Relaxed structures from a DFT study of a stack of h-BN on monolayer WSe2

They can include metastable forms and reference structures, such as a clean host or a free molecule. Learned potentials proposed many of the starting structures, and made any amorphous part.

A periodic cell (B84N84Se32W16), relaxed in r2SCAN+rVV10:
216
Lattice="13.1978 0 0 0 11.4296 0 0 0 16.7688" pbc="T T T"
Se 1.514 1.039 1.575
Se 4.813 1.043 1.574
Se 8.113 1.039 1.575
Se 11.412 1.043 1.574
Se 3.162 3.901 1.574
Se 6.463 3.898 1.574
Se 9.761 3.901 1.574
Se 13.062 3.898 1.574
Se 1.514 6.757 1.574
Se 4.813 6.754 1.575
Se 8.113 6.757 1.574
Se 11.412 6.754 1.575
Se 3.164 9.613 1.574
Se 6.461 9.616 1.574
Se 9.763 9.613 1.574
Se 13.06 9.616 1.574
W 3.165 0.088 3.239
W 6.463 0.09 3.239
W 9.764 0.088 3.239
W 13.062 0.09 3.24
W 1.514 2.946 3.239
W 4.813 2.948 3.239
W 8.113 2.946 3.239
W 11.412 2.948 3.24
W 3.163 5.805 3.239
W 6.465 5.803 3.239
W 9.762 5.805 3.24
W 13.064 5.803 3.24
W 1.514 8.662 3.24
W 4.814 8.66 3.239
W 8.112 8.662 3.239
W 11.413 8.66 3.239
Se 1.514 1.039 4.904
Se 4.813 1.043 4.905
Se 8.113 1.039 4.904
Se 11.412 1.043 4.905
Se 3.162 3.901 4.905
Se 6.463 3.898 4.904
Se 9.761 3.901 4.905
Se 13.062 3.898 4.904
Se 1.514 6.757 4.905
Se 4.813 6.754 4.904
Se 8.113 6.757 4.905
Se 11.412 6.754 4.904
Se 3.164 9.613 4.904
Se 6.461 9.616 4.905
Se 9.763 9.613 4.904
Se 13.06 9.616 4.905
N 5.849 2.142 8.347
N 12.448 2.142 8.347
B 6.321 3.503 8.348
B 12.919 3.503 8.348
N 1.136 3.774 8.349
N 7.735 3.774 8.349
B 3.964 4.318 8.349
B 10.563 4.318 8.349
B 1.607 5.135 8.347
B 8.206 5.135 8.347
N 3.021 5.408 8.341
N 9.62 5.408 8.342
N 2.55 7.857 8.347
N 9.149 7.857 8.347
B 3.021 9.217 8.348
B 9.62 9.217 8.348
N 4.436 9.489 8.349
N 11.035 9.489 8.349
B 0.664 10.033 8.349
B 7.263 10.033 8.349
B 4.906 10.85 8.347
B 11.505 10.85 8.347
N 6.321 11.123 8.341
N 12.919 11.123 8.342
B 2.549 0.237 8.365
B 9.148 0.237 8.365
N 3.963 0.508 8.357
N 10.562 0.508 8.357
B 0.194 1.054 8.356
B 6.792 1.054 8.356
N 1.607 1.326 8.381
N 8.206 1.326 8.381
B 4.435 1.869 8.354
B 11.034 1.869 8.354
B 2.079 2.685 8.365
B 8.678 2.685 8.365
N 3.493 2.957 8.359
N 10.092 2.957 8.359
N 5.377 4.591 8.351
N 11.976 4.591 8.351
B 5.848 5.952 8.365
B 12.447 5.952 8.365
N 0.664 6.223 8.357
N 7.263 6.223 8.357
B 3.493 6.768 8.356
B 10.092 6.768 8.356
N 4.907 7.04 8.381
N 11.505 7.04 8.381
B 1.136 7.584 8.354
B 7.735 7.584 8.354
B 5.378 8.4 8.365
B 11.977 8.4 8.365
N 0.193 8.672 8.359
N 6.792 8.672 8.359
N 2.078 10.306 8.351
N 8.677 10.306 8.351
N 2.548 0.241 11.624
N 9.147 0.241 11.624
B 3.962 0.513 11.624
B 10.561 0.513 11.624
N 0.191 1.057 11.624
N 6.79 1.057 11.624
B 1.605 1.329 11.624
B 8.204 1.329 11.624
N 4.433 1.874 11.624
N 11.032 1.874 11.624
B 5.847 2.146 11.624
B 12.446 2.146 11.624
N 2.076 2.69 11.624
N 8.675 2.69 11.624
B 3.49 2.962 11.624
B 10.089 2.962 11.624
N 6.319 3.506 11.624
N 12.917 3.506 11.624
B 1.134 3.778 11.624
B 7.732 3.778 11.624
N 3.962 4.323 11.624
N 10.561 4.323 11.624
B 5.376 4.595 11.624
B 11.975 4.595 11.624
N 1.605 5.139 11.624
N 8.204 5.139 11.624
B 3.019 5.411 11.624
B 9.618 5.411 11.624
N 5.847 5.955 11.624
N 12.446 5.955 11.624
B 0.662 6.228 11.624
B 7.261 6.228 11.624
N 3.49 6.772 11.624
N 10.089 6.772 11.624
B 4.904 7.044 11.624
B 11.503 7.044 11.624
N 1.134 7.588 11.624
N 7.733 7.588 11.624
B 2.548 7.86 11.624
B 9.146 7.86 11.624
N 5.376 8.405 11.624
N 11.975 8.405 11.624
B 0.191 8.677 11.624
B 6.79 8.677 11.624
N 3.019 9.221 11.624
N 9.618 9.221 11.624
B 4.433 9.493 11.624
B 11.032 9.493 11.624
N 0.662 10.038 11.624
N 7.261 10.038 11.624
B 2.076 10.31 11.624
B 8.675 10.31 11.624
N 4.904 10.854 11.624
N 11.503 10.854 11.624
B 6.319 11.126 11.624
B 12.917 11.126 11.624
B 2.549 0.237 14.883
B 9.148 0.237 14.883
N 3.963 0.508 14.891
N 10.562 0.508 14.891
B 0.194 1.054 14.891
B 6.793 1.054 14.891
N 1.607 1.326 14.867
N 8.206 1.326 14.867
B 4.435 1.869 14.893
B 11.034 1.869 14.894
N 5.85 2.142 14.901
N 12.448 2.142 14.901
B 2.079 2.686 14.883
B 8.678 2.686 14.883
N 3.493 2.957 14.889
N 10.092 2.957 14.889
B 6.321 3.503 14.899
B 12.92 3.503 14.9
N 1.137 3.774 14.898
N 7.735 3.774 14.898
B 3.964 4.318 14.898
B 10.563 4.319 14.898
N 5.377 4.591 14.897
N 11.976 4.591 14.897
B 1.607 5.135 14.901
B 8.206 5.135 14.901
N 3.021 5.408 14.906
N 9.62 5.408 14.906
B 5.849 5.952 14.883
B 12.448 5.952 14.883
N 0.664 6.223 14.891
N 7.263 6.223 14.891
B 3.493 6.769 14.891
B 10.092 6.769 14.891
N 4.907 7.041 14.867
N 11.506 7.041 14.867
B 1.136 7.584 14.894
B 7.735 7.584 14.894
N 2.55 7.857 14.901
N 9.149 7.857 14.901
B 5.378 8.4 14.883
B 11.977 8.4 14.883
N 0.194 8.672 14.889
N 6.793 8.672 14.889
B 3.021 9.217 14.9
B 9.62 9.217 14.9
N 4.436 9.489 14.898
N 11.035 9.489 14.898
B 0.664 10.033 14.898
B 7.263 10.033 14.898
N 2.078 10.306 14.897
N 8.677 10.306 14.897
B 4.907 10.85 14.901
B 11.505 10.85 14.901
N 6.321 11.123 14.906
N 12.92 11.123 14.906

A periodic cell (B84N84Se32W16), relaxed in HSE06+D3(BJ):
216
Lattice="13.1978 0 0 0 11.4296 0 0 0 16.7688" pbc="T T T"
Se 1.419 0.727 1.591
Se 4.721 0.732 1.591
Se 8.017 0.727 1.591
Se 11.32 0.732 1.591
Se 3.065 3.59 1.591
Se 6.368 3.588 1.591
Se 9.664 3.59 1.591
Se 12.966 3.588 1.591
Se 1.422 6.447 1.591
Se 4.718 6.442 1.591
Se 8.021 6.447 1.591
Se 11.317 6.442 1.591
Se 3.068 9.303 1.591
Se 6.365 9.305 1.591
Se 9.667 9.303 1.591
Se 12.964 9.305 1.591
W 1.418 2.634 3.239
W 4.718 2.638 3.239
W 8.017 2.634 3.239
W 11.317 2.638 3.239
W 3.069 5.493 3.239
W 6.371 5.493 3.239
W 9.668 5.493 3.239
W 12.97 5.493 3.239
W 4.718 8.349 3.239
W 11.316 8.349 3.239
W 1.418 8.352 3.239
W 8.017 8.352 3.239
W 3.071 11.208 3.239
W 6.369 11.208 3.239
W 9.67 11.208 3.239
W 12.967 11.208 3.239
Se 1.419 0.727 4.888
Se 4.721 0.732 4.888
Se 8.017 0.727 4.888
Se 11.32 0.732 4.888
Se 3.065 3.59 4.888
Se 6.368 3.588 4.887
Se 9.664 3.59 4.888
Se 12.966 3.588 4.887
Se 1.422 6.447 4.888
Se 4.718 6.442 4.888
Se 8.021 6.447 4.888
Se 11.317 6.442 4.888
Se 3.068 9.303 4.887
Se 6.365 9.305 4.888
Se 9.667 9.303 4.887
Se 12.964 9.305 4.888
B 2.576 0.326 8.294
B 9.175 0.326 8.294
N 3.99 0.598 8.299
N 10.589 0.598 8.299
B 0.22 1.143 8.282
B 6.819 1.143 8.282
N 1.634 1.415 8.3
N 8.233 1.415 8.3
B 4.462 1.958 8.294
B 11.061 1.958 8.294
N 5.876 2.23 8.279
N 12.475 2.23 8.279
B 2.106 2.775 8.295
B 8.705 2.775 8.295
N 3.52 3.046 8.3
N 10.119 3.046 8.3
B 6.348 3.591 8.276
B 12.946 3.591 8.276
N 1.163 3.864 8.279
N 7.762 3.864 8.279
B 3.991 4.407 8.282
B 10.59 4.407 8.282
N 5.404 4.68 8.279
N 12.003 4.68 8.279
B 1.634 5.224 8.281
B 8.232 5.224 8.281
N 3.048 5.496 8.271
N 9.647 5.496 8.271
B 5.876 6.041 8.294
B 12.475 6.041 8.294
N 0.69 6.312 8.299
N 7.289 6.312 8.299
B 3.52 6.857 8.282
B 10.119 6.857 8.282
N 4.934 7.13 8.3
N 11.533 7.13 8.3
B 1.163 7.673 8.294
B 7.761 7.673 8.294
N 2.577 7.945 8.279
N 9.175 7.945 8.279
B 5.405 8.49 8.295
B 12.004 8.49 8.295
N 0.221 8.761 8.3
N 6.82 8.761 8.3
B 3.048 9.306 8.276
B 9.647 9.306 8.276
N 4.463 9.579 8.279
N 11.062 9.579 8.279
B 0.691 10.122 8.282
B 7.29 10.122 8.282
N 2.105 10.395 8.279
N 8.704 10.395 8.279
B 4.933 10.939 8.281
B 11.532 10.939 8.281
N 6.348 11.211 8.271
N 12.946 11.211 8.271
N 2.575 0.329 11.624
N 9.174 0.329 11.624
B 3.989 0.601 11.624
B 10.588 0.601 11.624
N 0.218 1.145 11.624
N 6.817 1.145 11.624
B 1.632 1.417 11.624
B 8.231 1.417 11.624
N 4.46 1.962 11.624
N 11.059 1.962 11.624
B 5.875 2.234 11.624
B 12.473 2.234 11.624
N 2.104 2.778 11.624
N 8.703 2.778 11.624
B 3.518 3.05 11.624
B 10.117 3.05 11.624
N 6.346 3.594 11.624
N 12.945 3.594 11.624
B 1.161 3.867 11.624
B 7.76 3.867 11.624
N 3.989 4.411 11.624
N 10.588 4.411 11.624
B 5.403 4.683 11.624
B 12.002 4.683 11.624
N 1.632 5.227 11.624
N 8.231 5.227 11.624
B 3.046 5.499 11.624
B 9.645 5.499 11.624
N 5.875 6.044 11.624
N 12.473 6.044 11.624
B 0.69 6.316 11.624
B 7.289 6.316 11.624
N 3.518 6.86 11.624
N 10.117 6.86 11.624
B 4.932 7.132 11.624
B 11.531 7.132 11.624
N 1.161 7.676 11.624
N 7.76 7.676 11.624
B 2.575 7.949 11.624
B 9.174 7.949 11.624
N 5.403 8.493 11.624
N 12.002 8.493 11.624
B 0.218 8.765 11.624
B 6.817 8.765 11.624
N 3.046 9.309 11.624
N 9.645 9.309 11.624
B 4.46 9.581 11.624
B 11.059 9.581 11.624
N 0.69 10.126 11.624
N 7.289 10.126 11.624
B 2.104 10.398 11.624
B 8.703 10.398 11.624
N 4.932 10.942 11.624
N 11.531 10.942 11.624
B 6.346 11.214 11.624
B 12.945 11.214 11.624
N 3.99 0.598 14.948
N 10.589 0.598 14.948
N 1.634 1.416 14.948
N 8.233 1.416 14.948
N 3.52 3.046 14.947
N 10.119 3.046 14.947
N 0.691 6.312 14.948
N 7.289 6.312 14.948
N 4.934 7.13 14.948
N 11.533 7.13 14.948
N 0.221 8.761 14.947
N 6.82 8.761 14.947
B 2.576 0.326 14.954
B 9.175 0.326 14.954
B 0.221 1.143 14.966
B 6.819 1.143 14.966
B 4.462 1.958 14.953
B 11.061 1.958 14.953
N 5.876 2.23 14.969
N 12.475 2.23 14.969
B 2.106 2.775 14.953
B 8.705 2.775 14.953
B 6.348 3.591 14.971
B 12.947 3.591 14.971
N 1.163 3.864 14.968
N 7.762 3.864 14.968
B 3.991 4.407 14.966
B 10.59 4.407 14.966
N 5.405 4.68 14.969
N 12.004 4.68 14.969
B 1.634 5.225 14.966
B 8.233 5.225 14.966
N 3.048 5.496 14.977
N 9.647 5.496 14.977
B 5.876 6.041 14.954
B 12.475 6.041 14.954
B 3.52 6.857 14.966
B 10.119 6.857 14.966
B 1.163 7.673 14.953
B 7.762 7.673 14.953
N 2.577 7.945 14.969
N 9.176 7.945 14.969
B 5.406 8.49 14.953
B 12.005 8.49 14.953
B 3.048 9.306 14.971
B 9.647 9.306 14.971
N 4.463 9.579 14.968
N 11.062 9.579 14.968
B 0.692 10.122 14.966
B 7.29 10.122 14.966
N 2.105 10.395 14.969
N 8.704 10.395 14.969
B 4.933 10.939 14.966
B 11.532 10.939 14.966
N 6.348 11.211 14.977
N 12.947 11.211 14.977
